Relaxed structures: Pnna SnWO4(110) on Fd-3m C(100)

1 cell of SnWO4(110) on 10 of C(100), with [001] along [011]; the film is strained by +1.1% and −2.7% in the plane and +0.9% along its normal. The learned potential PET-MAD placed the film on the substrate, for up to three pairs of terminations. DFT then relaxed up to 6 Å on each side of the interface, with the rest of the substrate held and the rest of the film rigid, and the same atoms of each slab alone.

The interface (160 C, 20 H, 72 O, 18 Sn and 18 W atoms), relaxed in r2SCAN+rVV10:
288
Lattice="5.0329 0 0 0 12.5823 0 0 0 56" pbc="T T F"
H 2.271 1.26 7.365
H 4.787 1.26 7.365
H 2.271 3.776 7.365
H 4.787 3.776 7.365
H 2.271 6.292 7.365
H 4.787 6.292 7.365
H 2.271 8.809 7.365
H 4.787 8.809 7.365
H 2.271 11.325 7.365
H 4.787 11.325 7.365
H 1.155 1.256 8.13
H 3.671 1.256 8.13
H 1.155 3.772 8.13
H 3.671 3.772 8.13
H 1.155 6.288 8.13
H 3.671 6.288 8.13
H 1.155 8.805 8.13
H 3.671 8.805 8.13
H 1.155 11.321 8.13
H 3.671 11.321 8.13
C 0.148 1.259 8.382
C 2.665 1.259 8.382
C 0.148 3.775 8.382
C 2.665 3.775 8.382
C 0.148 6.292 8.382
C 2.665 6.292 8.382
C 0.148 8.808 8.382
C 2.665 8.808 8.382
C 0.148 11.325 8.382
C 2.665 11.325 8.382
C 2.511 0.001 9.217
C 5.028 0.001 9.217
C 2.511 2.517 9.217
C 5.028 2.517 9.217
C 2.511 5.034 9.217
C 5.028 5.034 9.217
C 2.511 7.55 9.217
C 5.028 7.55 9.217
C 2.511 10.066 9.217
C 5.028 10.066 9.217
C 1.256 0 10.116
C 3.773 0 10.116
C 1.256 2.517 10.116
C 3.773 2.517 10.116
C 1.256 5.033 10.116
C 3.773 5.033 10.116
C 1.256 7.55 10.116
C 3.773 7.55 10.116
C 1.256 10.066 10.116
C 3.773 10.066 10.116
C 1.259 1.258 10.999
C 3.775 1.258 10.999
C 1.259 3.775 10.999
C 3.775 3.775 10.999
C 1.259 6.291 10.999
C 3.775 6.291 10.999
C 1.259 8.807 10.999
C 3.775 8.807 10.999
C 1.259 11.324 10.999
C 3.775 11.324 10.999
C 0 1.258 11.887
C 2.516 1.258 11.887
C 0 3.774 11.887
C 2.516 3.774 11.887
C 0 6.291 11.887
C 2.516 6.291 11.887
C 0 8.807 11.887
C 2.516 8.807 11.887
C 0 11.324 11.887
C 2.516 11.324 11.887
C 0 0 12.773
C 2.517 0 12.773
C 0 2.517 12.773
C 2.517 2.517 12.773
C 0 5.033 12.773
C 2.517 5.033 12.773
C 0 7.549 12.773
C 2.517 7.549 12.773
C 0 10.066 12.773
C 2.517 10.066 12.773
C 1.258 0 13.663
C 3.775 0 13.663
C 1.258 2.517 13.663
C 3.775 2.517 13.663
C 1.258 5.033 13.663
C 3.775 5.033 13.663
C 1.258 7.549 13.663
C 3.775 7.549 13.663
C 1.258 10.066 13.663
C 3.775 10.066 13.663
C 1.258 1.258 14.552
C 3.775 1.258 14.552
C 1.258 3.775 14.552
C 3.775 3.775 14.552
C 1.258 6.291 14.552
C 3.775 6.291 14.552
C 1.258 8.808 14.552
C 3.775 8.808 14.552
C 1.258 11.324 14.552
C 3.775 11.324 14.552
C 0 1.258 15.442
C 2.517 1.258 15.442
C 0 3.775 15.442
C 2.517 3.775 15.442
C 0 6.291 15.442
C 2.517 6.291 15.442
C 0 8.808 15.442
C 2.517 8.808 15.442
C 0 11.324 15.442
C 2.517 11.324 15.442
C 0 0 16.332
C 2.517 0 16.332
C 0 2.517 16.332
C 2.517 2.517 16.332
C 0 5.033 16.332
C 2.517 5.033 16.332
C 0 7.549 16.332
C 2.517 7.549 16.332
C 0 10.066 16.332
C 2.517 10.066 16.332
C 1.258 0 17.221
C 3.775 0 17.221
C 1.258 2.517 17.221
C 3.775 2.517 17.221
C 1.258 5.033 17.221
C 3.775 5.033 17.221
C 1.258 7.549 17.221
C 3.775 7.549 17.221
C 1.258 10.066 17.221
C 3.775 10.066 17.221
C 1.272 1.259 18.105
C 3.762 1.261 18.107
C 1.273 3.775 18.108
C 3.765 3.771 18.113
C 1.269 6.288 18.115
C 3.76 6.289 18.113
C 1.269 8.809 18.112
C 3.759 8.808 18.11
C 1.267 11.326 18.113
C 3.758 11.327 18.11
C 0.007 1.264 18.936
C 0.016 3.771 18.946
C 5.029 6.283 18.944
C 5.029 8.81 18.934
C 5.025 11.333 18.942
C 2.516 1.259 19.059
C 2.517 3.777 19.063
C 2.515 6.288 19.077
C 2.513 8.808 19.079
C 2.513 11.325 19.071
C 5.009 0.026 19.776
C 5.024 2.51 19.785
C 5.025 5.012 19.787
C 5.029 7.549 19.769
C 5.026 10.071 19.77
C 2.513 0.003 20.001
C 2.536 2.52 19.987
C 2.515 5.027 20.015
C 2.512 7.548 20.023
C 2.51 10.07 20.024
C 3.879 2.527 20.75
C 1.18 0.024 20.811
C 3.846 0.029 20.819
C 1.168 5.005 20.822
C 3.859 5.008 20.832
C 1.161 7.545 20.823
C 3.861 7.546 20.825
C 1.159 10.075 20.825
C 3.86 10.075 20.827
C 1.251 2.513 20.879
C 0.778 1.27 21.459
C 0.687 6.278 21.498
C 4.34 6.28 21.492
C 0.682 8.81 21.507
C 4.339 8.81 21.505
C 0.678 11.345 21.489
C 4.332 11.348 21.5
C 4.207 1.306 21.602
C 4.244 3.734 21.607
C 0.791 3.753 21.554
O 3.655 1.51 22.838
W 4.163 3.293 23.718
O 4.775 4.926 24.04
O 0.4 2.26 24.471
O 2.705 3.367 24.772
Sn 1.395 5.877 25.166
O 2.46 0.866 25.365
Sn 4.272 12.404 25.494
O 2.689 8.156 25.877
O 0.07 9.383 25.974
W 1.658 2.305 26.162
O 0.982 4.068 26.454
O 4.937 6.584 26.485
O 0.217 1.327 26.868
W 4.102 8.302 26.873
O 2.756 2.302 27.577
O 3.501 12.289 27.587
Sn 4.335 4.859 27.742
Sn 1.846 10.912 27.969
O 3.406 9.549 28.175
O 3.042 6.921 28.336
O 0.556 8.085 28.571
W 4.159 1.133 28.706
O 4.97 2.733 29.05
O 0.861 5.38 29.1
O 0.357 0.086 29.519
W 1.676 7.048 29.488
O 2.876 1.143 29.965
O 2.405 11.189 30.123
Sn 1.506 3.481 30.37
Sn 4.025 9.777 30.363
O 2.402 8.364 30.617
O 2.881 5.828 30.77
O 0.361 6.849 31.202
W 1.656 12.514 31.221
O 0.879 1.594 31.62
O 4.928 4.211 31.654
W 4.151 5.869 32.053
O 0.414 11.535 32.066
O 2.928 12.561 32.5
O 3.404 10.023 32.656
Sn 4.302 2.314 32.907
Sn 1.782 8.613 32.896
O 3.403 7.197 33.15
O 2.926 4.663 33.305
O 0.414 5.687 33.737
W 4.149 11.349 33.754
O 4.929 0.425 34.152
O 0.878 3.045 34.187
W 1.653 4.704 34.588
O 0.36 10.369 34.6
O 2.876 11.394 35.032
O 2.405 8.858 35.191
Sn 1.506 1.15 35.438
Sn 4.025 7.446 35.43
O 2.402 6.032 35.684
O 2.881 3.497 35.837
O 0.361 4.518 36.27
W 1.656 10.183 36.288
O 4.928 1.88 36.721
O 0.879 11.845 36.687
W 4.151 3.537 37.12
O 0.414 9.204 37.133
O 2.928 10.23 37.568
O 3.404 7.692 37.723
Sn 1.782 6.282 37.963
Sn 4.302 12.565 37.974
O 3.403 4.866 38.217
O 2.926 2.332 38.373
O 0.414 3.356 38.805
W 4.149 9.017 38.822
O 4.929 10.676 39.219
O 0.878 0.713 39.254
W 1.653 2.373 39.655
O 0.36 8.038 39.667
O 2.876 9.063 40.099
O 2.405 6.526 40.258
Sn 4.025 5.114 40.497
Sn 1.506 11.401 40.505
O 2.402 3.701 40.751
O 2.881 1.165 40.904
O 0.346 2.228 41.352
W 1.678 7.831 41.392
O 0.891 9.513 41.791
O 4.964 12.163 41.824
W 4.163 1.181 42.162
O 0.517 6.804 42.255
O 3.015 7.908 42.573
O 3.432 5.286 42.689
Sn 1.828 3.989 42.924
Sn 4.293 10 43.114
O 3.474 2.542 43.314
O 2.719 12.549 43.289
O 0.274 1.005 44.011
W 4.12 6.541 43.997
O 4.87 8.295 44.406
O 0.805 10.855 44.514
W 1.673 12.543 44.728
O 0.207 5.493 44.8
O 2.757 6.536 45.054
Sn 4.313 2.446 45.375
O 2.565 1.275 45.626
Sn 1.438 8.975 45.661
O 2.862 11.291 45.842
O 0.365 0.142 46.456
W 4.26 11.433 47.018
O 0.032 9.839 47.113
O 3.643 11.858 48.548

The strained slab of Pnna SnWO4(110) alone (72 O, 18 Sn and 18 W atoms), relaxed in r2SCAN+rVV10:
108
Lattice="5.0329 0 0 0 12.5823 0 0 0 40.32" pbc="T T F"
O 3.634 3.046 7.037
O 5.024 5.053 8.504
W 4.22 3.456 8.579
O 0.315 2.158 9.149
O 2.795 3.579 9.736
O 2.517 1.015 9.97
Sn 1.382 5.915 9.956
Sn 4.257 12.43 10.242
O 2.706 8.31 10.559
O 0.141 9.386 10.794
W 1.633 2.343 10.864
O 0.76 4.03 11.096
O 4.833 6.582 11.213
O 0.229 1.292 11.595
W 4.075 8.334 11.613
O 2.68 2.333 12.306
O 3.421 12.332 12.287
Sn 4.246 4.877 12.498
Sn 1.788 10.904 12.691
O 3.373 9.584 12.916
O 2.968 6.967 13.04
O 0.481 8.081 13.339
W 4.119 1.133 13.432
O 4.923 2.732 13.765
O 0.835 5.372 13.811
O 0.299 0.079 14.247
W 1.627 7.049 14.222
O 2.835 1.142 14.693
O 2.364 11.188 14.852
Sn 1.465 3.48 15.099
Sn 3.984 9.775 15.092
O 2.361 8.362 15.345
O 2.84 5.827 15.498
O 0.32 6.848 15.931
W 1.616 12.513 15.949
O 0.838 1.593 16.348
O 4.888 4.21 16.382
W 4.11 5.867 16.782
O 0.373 11.533 16.795
O 2.887 12.559 17.229
O 3.363 10.022 17.384
Sn 4.261 2.313 17.635
Sn 1.741 8.612 17.625
O 3.362 7.195 17.878
O 2.885 4.662 18.034
O 0.373 5.686 18.466
W 4.108 11.347 18.483
O 4.889 0.424 18.88
O 0.837 3.043 18.915
W 1.612 4.703 19.316
O 0.319 10.368 19.328
O 2.835 11.393 19.76
O 2.364 8.856 19.919
Sn 1.465 1.148 20.166
Sn 3.984 7.444 20.159
O 2.361 6.031 20.412
O 2.84 3.495 20.566
O 0.32 4.517 20.998
W 1.616 10.182 21.016
O 4.888 1.879 21.449
O 0.838 11.844 21.415
W 4.11 3.536 21.849
O 0.373 9.202 21.862
O 2.887 10.228 22.296
O 3.363 7.691 22.451
Sn 1.741 6.281 22.692
Sn 4.261 12.564 22.702
O 3.362 4.864 22.945
O 2.885 2.331 23.101
O 0.373 3.354 23.533
W 4.108 9.016 23.55
O 4.889 10.675 23.947
O 0.837 0.712 23.982
W 1.612 2.371 24.383
O 0.319 8.036 24.396
O 2.835 9.062 24.827
O 2.364 6.525 24.986
Sn 3.984 5.113 25.226
Sn 1.465 11.399 25.233
O 2.361 3.7 25.479
O 2.84 1.164 25.633
O 0.305 2.227 26.08
W 1.637 7.83 26.12
O 0.85 9.512 26.519
O 4.923 12.162 26.553
W 4.122 1.18 26.891
O 0.477 6.803 26.983
O 2.975 7.907 27.301
O 3.391 5.285 27.417
Sn 1.787 3.988 27.653
Sn 4.252 9.999 27.843
O 3.433 2.541 28.042
O 2.679 12.548 28.017
O 0.233 1.004 28.739
W 4.08 6.539 28.726
O 4.829 8.294 29.135
O 0.764 10.854 29.243
O 0.166 5.492 29.529
W 1.632 12.541 29.456
O 2.716 6.535 29.783
Sn 4.272 2.445 30.104
O 2.524 1.273 30.355
Sn 1.397 8.974 30.389
O 2.822 11.289 30.571
O 0.325 0.14 31.185
W 4.219 11.431 31.746
O 5.024 9.838 31.842
O 3.603 11.857 33.276
